Relaxed structures from a DFT study of an O vacancy near the interface of amorphous ZrO2 on amorphous Al2O3

They can include metastable forms and reference structures, such as a clean host or a free molecule. Learned potentials proposed many of the starting structures, and made any amorphous part.

A reaction's end (Al52HO157Zr40, charge +1), relaxed in HSE06:
250
Lattice="11 0 0 0 11 0 0 0 23.5601" pbc="T T T"
Al 3.286 7.122 0.075
O 0.702 4.497 0.154
Zr 0.024 6.541 0.165
Zr 4.612 2.226 0.42
Zr 1.102 9.451 0.382
O 9.603 3.071 0.519
O 3.736 5.398 0.548
O 7.118 7.24 0.492
O 2.29 0.137 0.589
Zr 8.113 1.791 0.803
Zr 8.055 8.877 1.044
Zr 4.472 9.968 1.037
O 10.099 8.258 1.064
O 1.658 7.55 1.261
O 4.372 7.747 1.423
O 8.557 10.934 1.422
O 7.423 4.972 1.588
O 0.847 1.926 1.683
O 6.308 9.773 1.722
Zr 5.34 5.749 1.884
O 4.358 1.045 1.992
O 4.99 3.64 2.004
O 10.216 5.833 2.116
Zr 10.997 3.792 2.161
O 0.751 9.798 2.384
O 6.978 1.624 2.615
O 3.323 9.844 2.696
Zr 2.062 0.559 2.764
O 1.593 4.293 3.102
Zr 10.67 8.031 3.067
O 8.503 8.931 3.108
Zr 2.995 7.897 3.225
Zr 7.428 10.759 3.348
Zr 8.294 5.335 3.377
O 3.942 6.104 3.366
O 6.672 6.684 3.37
Zr 5.164 2.363 3.588
O 9.479 3.571 3.561
O 1.285 7.053 3.871
O 3.277 1.565 4.111
O 6.962 3.933 4.212
O 9.005 0.659 4.283
O 9.41 6.949 4.394
O 0.976 0.696 4.487
O 6.123 9.616 4.473
Zr 2.669 4.971 4.596
O 4.415 3.889 4.691
Zr 7.483 7.943 4.872
Zr 8.341 2.485 5.014
O 10.959 8.94 4.97
O 3.496 8.363 5.13
O 6.423 1.532 5.212
Zr 10.407 10.79 5.548
O 1.838 3.39 5.671
O 7.526 5.993 5.719
O 8.58 9.521 5.73
Zr 2.326 1.393 5.961
Zr 5.864 4.718 5.957
O 1.599 5.933 6.139
Zr 10.886 7.158 6.102
Zr 4.795 9.454 6.122
O 4.142 0.413 6.296
O 10.036 1.943 6.277
O 10.212 5.179 6.302
O 4.174 5.875 6.409
O 6.501 8.339 6.647
O 7.742 3.486 6.685
O 1.297 10.857 6.817
O 4.898 3.264 7.193
Zr 0.746 4.126 7.208
Zr 5.758 1.417 7.395
Zr 8.51 5.248 7.526
O 1.112 8.085 7.492
O 7.801 0.819 7.625
Zr 2.923 6.882 7.577
Zr 7.814 9.714 7.581
O 9.936 10.47 7.624
O 9.414 7.277 7.689
O 1.552 2.329 7.93
O 3.789 8.711 7.93
O 5.826 10.374 7.924
O 6.436 5.297 7.955
Zr 9.593 1.609 8.243
O 10.021 3.745 8.429
O 1.586 5.452 8.521
Zr 0.755 9.887 8.48
O 3.932 0.975 8.896
Zr 5.15 4.22 9.007
O 6.151 2.396 9.224
O 4.073 6.064 9.407
O 0.065 0.731 9.54
O 8.316 9.25 9.493
Zr 4.324 10.013 9.495
O 8.561 5.574 9.567
O 3.26 3.613 9.733
H 1.268 7.553 9.727
Zr 2.259 1.754 9.78
Zr 9.398 7.434 9.929
O 2.232 10.302 9.92
O 8.992 2.161 10.114
O 0.022 8.688 10.051
O 2.095 7.394 10.216
O 5.729 8.54 10.235
Zr 2.206 5.225 10.434
O 0.869 3.717 10.644
Zr 9.608 4.076 10.614
O 5.762 10.951 10.754
Zr 5.592 1.903 11.112
O 5.605 4.075 11.061
O 10.584 6.064 11.092
Zr 4.618 7.162 11.081
Zr 7.279 9.664 11.227
Zr 10.197 0.898 11.472
O 3.683 1.657 11.465
O 8.44 7.894 11.621
Zr 1.523 8.999 11.658
O 1.284 1.448 11.774
O 8.222 0.362 11.926
O 8.267 4.452 12.131
O 3.203 5.986 12.127
O 10.189 2.768 12.248
O 6.227 6.554 12.224
Al 6.561 4.808 12.287
O 10.951 10.136 12.314
Al 0.893 3.193 12.381
Al 2.734 1.249 12.927
O 6.457 2.129 12.927
Al 10.774 6.278 12.86
O 1.117 7.473 13.019
O 0.697 4.802 13.211
Al 7.578 7.37 13.152
O 6.957 9.12 13.176
O 2.129 10.462 13.371
Al 8.102 1.367 13.516
O 2.221 2.919 13.554
O 9.116 6.321 13.684
O 4.233 0.666 13.832
O 9.821 0.783 13.833
Al 2.75 6.617 13.782
O 6.641 4.645 14.046
O 3.559 8.213 14.116
Al 0.308 10.705 14.077
Al 8.423 4.578 14.159
Al 5.613 1.555 14.412
O 8.646 2.843 14.447
Al 3.586 10.03 14.439
O 4.397 5.896 14.606
O 7.021 0.487 14.703
Al 6.85 9.719 14.847
Al 1.522 4.095 14.853
O 6.789 7.336 14.91
O 0.85 1.204 15.074
Al 10.212 2.139 15.093
O 1.97 5.836 15.24
Al 4.914 7.558 15.173
Al 5.408 4.655 15.293
O 5.177 9.509 15.425
O 10.804 9.654 15.396
O 5.208 2.864 15.535
O 10.817 3.848 15.481
O 8.219 9.195 15.831
O 8.425 5.222 15.974
O 3.029 10.78 15.95
Al 8.197 7.329 16.105
Al 2.176 1.331 16.234
O 2.367 3.183 16.177
O 9.97 7.096 16.389
O 9.607 1.227 16.489
Al 10.224 5.196 16.618
Al 9.31 10.428 16.553
Al 0.049 8.469 16.688
O 4.338 7.371 16.834
Al 2.234 6.246 16.99
O 5.839 4.899 17.052
Al 4.332 10.319 17.173
Al 5.477 2.444 17.304
O 1.617 7.92 17.339
O 5.254 0.773 17.354
O 7.225 2.857 17.515
Al 7.626 4.66 17.505
O 0.696 5.501 17.539
Al 8.478 1.66 17.743
O 7.349 7.164 17.682
O 10.346 9.712 17.815
O 8.007 10.978 17.813
O 2.451 1.536 17.94
Al 2.511 3.38 17.97
Al 5.609 7.64 17.999
O 9.559 4.369 18.109
O 3.171 5.178 18.06
O 5.544 9.371 18.187
O 2.969 10.067 18.396
O 4.381 3.171 18.577
Al 4.878 4.989 18.625
Al 2.121 8.653 18.881
Al 6.906 10.215 18.914
O 1.141 3.543 19.141
Al 0.12 5.044 19.224
O 7.588 5.106 19.246
O 9.085 2.055 19.317
Al 2.654 0.499 19.45
O 5.291 6.59 19.354
Al 10.675 10.377 19.428
Al 7.995 6.937 19.46
O 9.726 6.82 19.669
O 7.661 8.824 19.708
O 0.833 0.63 19.756
Al 8.784 3.829 19.775
O 0.656 8.974 19.837
O 1.111 6.225 20.174
O 3.022 7.914 20.175
O 6.67 0.412 20.274
Al 0.973 2.308 20.397
O 5.311 4.433 20.446
O 2.725 1.996 20.466
Al 3.948 3.212 20.579
Al 10.995 7.535 20.605
O 9.423 10.789 20.571
Al 8.227 1.275 20.714
O 10.231 4.21 20.742
O 3.718 10.623 20.761
Al 2.674 6.3 21.014
O 7.802 3.034 21.058
Al 5.691 6.073 21.173
O 7.243 6.941 21.176
Al 5.242 0.272 21.441
O 2.957 4.517 21.354
Al 7.224 8.677 21.412
Al 3.938 8.871 21.387
O 5.032 2.221 21.603
O 5.639 9.354 21.692
Al 6.344 3.455 21.845
O 4.298 6.945 21.938
O 0.426 2.397 22.109
O 0.047 8.039 22.312
Al 9.497 10.627 22.318
O 8.431 1.006 22.492
Al 10.321 3.837 22.555
O 6.353 5.06 22.595
O 8.38 9.287 22.597
O 1.932 6.334 22.671
O 9.399 5.482 22.953
Al 2.469 4.535 23.121
O 3.1 8.921 23.055
O 0.028 10.932 23.086
O 5.057 0.338 23.22
Al 1.243 1.525 23.506
O 6.55 2.685 23.51
O 2.74 2.764 23.453
Al 7.726 5.685 23.511
